Relaxed structures from a DFT study of a free-standing (101) film of 8 cation layers cut from polar orthorhombic (Pca21) HfO2; polar axis c, at +3% biaxial strain, bare

They can include metastable forms, forms that only their symmetry keeps from distorting, and reference structures, such as a clean host or a free molecule. Many lattices were held, and may come from another functional. Learned potentials proposed many of the starting structures, and made any amorphous part.

A bulk crystal (HfO2), relaxed in r2SCAN+rVV10 with the lattice of the film's plane held:
{"group": "Pc", "cell": {"a": 5.053, "b": 5.165, "c": 5.244, "beta": 93.09}, "sites": [["Hf", "2a", 0.2477, 0.2591, 0.0317], ["Hf", "2a", 0.753, 0.2696, 0.4688], ["O", "2a", 0.0009, 0.467, 0.7698], ["O", "2a", 0.4001, 0.0641, 0.3674], ["O", "2a", 0.5013, 0.4699, 0.721], ["O", "2a", 0.899, 0.0648, 0.1413]]}

A film (16 Hf and 32 O atoms), relaxed in r2SCAN+rVV10:
48
Lattice="5.1651 0 0 0 7.4759 0 0 0 27.3" pbc="T T F"
O 4.756 3.038 7.013
O 2.284 1.912 7.228
O 2.33 5.953 7.242
Hf 1.33 0.223 7.62
Hf 0.891 4.356 7.599
O 5.019 6.114 7.607
Hf 3.698 2.331 8.629
O 2.422 4.04 8.918
O 0.099 1.076 8.971
Hf 3.575 5.815 9.052
O 2.51 0.13 9.214
O 5.011 4.075 9.366
O 4.865 6.522 10.524
O 2.753 2.213 10.634
Hf 1.112 0.45 10.904
Hf 1.445 3.825 10.91
O 2.496 5.624 10.887
O 0.245 2.185 11.423
O 2.534 0.28 12.403
O 0.282 4.634 12.411
Hf 3.899 5.913 12.401
Hf 3.734 1.978 12.662
O 2.67 3.752 12.667
O 5.109 0.105 12.851
O 2.821 5.872 14.14
O 4.859 2.695 14.215
Hf 1.297 3.931 14.279
O 2.423 1.852 14.425
Hf 1.455 7.459 14.373
O 0.308 5.644 14.85
O 0.102 0.602 15.759
O 2.549 4.016 15.917
Hf 3.84 2.089 16.126
Hf 3.818 5.612 16.107
O 2.635 7.377 16.17
O 4.99 3.708 16.659
Hf 1.129 0.184 17.65
O 2.231 2.082 17.569
O 5.034 6.041 17.763
O 4.638 1.423 18.004
O 2.524 5.633 17.988
Hf 1.394 3.941 18.064
O 1.671 0.531 19.492
Hf 3.33 1.538 19.496
Hf 3.964 5.47 19.479
O 2.927 3.569 19.63
O 0.336 4.269 19.664
O 4.062 7.256 20.287

A film (16 Hf and 32 O atoms), relaxed in r2SCAN+rVV10:
48
Lattice="5.1651 0 0 0 7.4759 0 0 0 27.2" pbc="T T F"
O 4.854 2.956 6.976
O 2.377 1.848 7.177
O 2.424 5.883 7.207
Hf 1.428 0.158 7.576
Hf 0.985 4.28 7.559
O 5.117 6.046 7.563
Hf 3.79 2.248 8.588
O 0.21 1.009 8.94
O 2.522 3.961 8.873
Hf 3.671 5.746 9.007
O 2.629 0.083 9.158
O 5.109 4.005 9.325
O 4.946 6.454 10.487
O 2.877 2.15 10.605
O 2.573 5.573 10.824
Hf 1.208 0.367 10.863
Hf 1.551 3.757 10.859
O 0.377 2.119 11.402
O 2.645 0.185 12.342
O 0.39 4.587 12.351
Hf 3.974 5.836 12.362
Hf 3.831 1.91 12.614
O 2.808 3.734 12.603
O 0.036 0.042 12.801
O 2.89 5.794 14.138
O 4.948 2.665 14.198
Hf 1.398 3.904 14.207
O 2.521 1.784 14.298
Hf 1.544 7.405 14.318
O 0.387 5.592 14.818
O 0.203 0.551 15.68
O 2.632 3.796 15.831
Hf 3.956 2.024 16.052
Hf 3.84 5.493 16.091
O 2.768 7.473 16.116
O 5.002 3.811 16.67
Hf 1.238 0.051 17.581
O 2.243 5.532 17.618
O 2.598 2.003 17.834
O 4.729 6.27 17.827
O 5.116 1.647 17.865
Hf 1.413 3.661 18.08
Hf 3.412 6.104 19.388
O 1.818 7.23 19.422
Hf 4.019 2.152 19.469
O 2.981 4.056 19.58
O 0.374 3.391 19.709
O 4.187 0.334 20.224

A film (16 Hf and 32 O atoms), relaxed in r2SCAN+rVV10:
48
Lattice="5.1651 0 0 0 7.4759 0 0 0 27.4" pbc="T T F"
O 4.748 3.026 7.024
O 2.27 1.921 7.22
O 2.318 5.955 7.25
Hf 1.321 0.231 7.62
Hf 0.879 4.349 7.606
O 5.011 6.115 7.606
Hf 3.682 2.317 8.636
O 2.415 4.033 8.919
O 0.105 1.078 8.985
Hf 3.564 5.817 9.045
O 2.528 0.158 9.199
O 5.002 4.076 9.372
O 4.846 6.521 10.525
O 2.766 2.227 10.646
Hf 1.108 0.434 10.906
Hf 1.441 3.831 10.912
O 2.459 5.651 10.865
O 0.268 2.186 11.44
O 2.558 0.263 12.382
O 0.29 4.659 12.423
Hf 3.872 5.908 12.393
Hf 3.733 1.991 12.654
O 2.697 3.801 12.651
O 5.122 0.093 12.848
O 4.845 2.715 14.224
O 2.844 5.879 14.178
Hf 1.296 3.945 14.276
O 2.411 1.86 14.35
Hf 1.474 7.462 14.351
O 0.338 5.658 14.931
O 0.196 0.664 15.735
O 2.59 3.918 15.846
Hf 3.819 2.072 16.095
Hf 3.789 5.535 16.148
O 2.734 0.044 16.152
O 4.95 3.751 16.696
Hf 1.174 0.142 17.597
O 2.197 5.682 17.725
O 2.278 2.17 17.773
O 4.672 1.359 17.911
O 4.802 6.112 17.953
Hf 1.233 3.85 18.234
O 2.101 0.193 19.365
Hf 3.402 6.118 19.444
Hf 3.712 1.901 19.524
O 0.041 3.25 19.658
O 2.721 4.167 19.713
O 4.33 0.198 20.376

A film (16 Hf and 32 O atoms), relaxed in r2SCAN+rVV10:
48
Lattice="5.1651 0 0 0 7.4759 0 0 0 27.7" pbc="T T F"
O 1.998 6.078 7.008
O 4.881 3.164 7.289
O 2.441 1.82 7.658
Hf 0.922 4.588 7.848
Hf 1.288 0.242 7.875
O 4.878 6.211 8.058
Hf 3.814 2.528 8.89
O 2.477 4.254 9.161
O 0.023 1.117 9.279
O 2.219 7.229 9.575
O 5.096 4.171 9.727
Hf 3.726 5.873 9.676
O 2.628 2.194 10.786
O 4.955 6.613 11.055
Hf 1.137 0.633 11.201
Hf 1.455 3.855 11.233
O 2.811 5.34 11.495
O 0.114 2.284 11.677
O 2.575 0.283 12.679
O 0.294 4.673 12.758
Hf 3.773 1.962 13.046
Hf 4.064 6.061 12.965
O 2.368 3.358 13.145
O 0.034 0.286 13.263
O 2.617 5.789 14.438
O 4.952 2.716 14.555
Hf 1.482 0.014 14.736
Hf 1.19 4.114 14.655
O 2.876 1.404 14.944
O 5.157 5.794 15.023
O 2.697 3.791 16.023
O 0.231 0.739 16.206
Hf 4.036 2.22 16.469
Hf 3.72 5.442 16.5
O 2.372 6.938 16.646
O 0.044 3.881 16.915
Hf 1.143 0.203 18.025
O 2.514 1.904 17.976
O 4.803 6.322 18.125
O 2.603 4.96 18.423
O 5.059 1.823 18.542
Hf 1.231 3.548 18.813
O 2.297 7.342 19.643
Hf 3.87 5.835 19.825
Hf 3.505 1.489 19.854
O 5.021 4.256 20.043
O 2.295 2.91 20.414
O 4.582 7.474 20.692
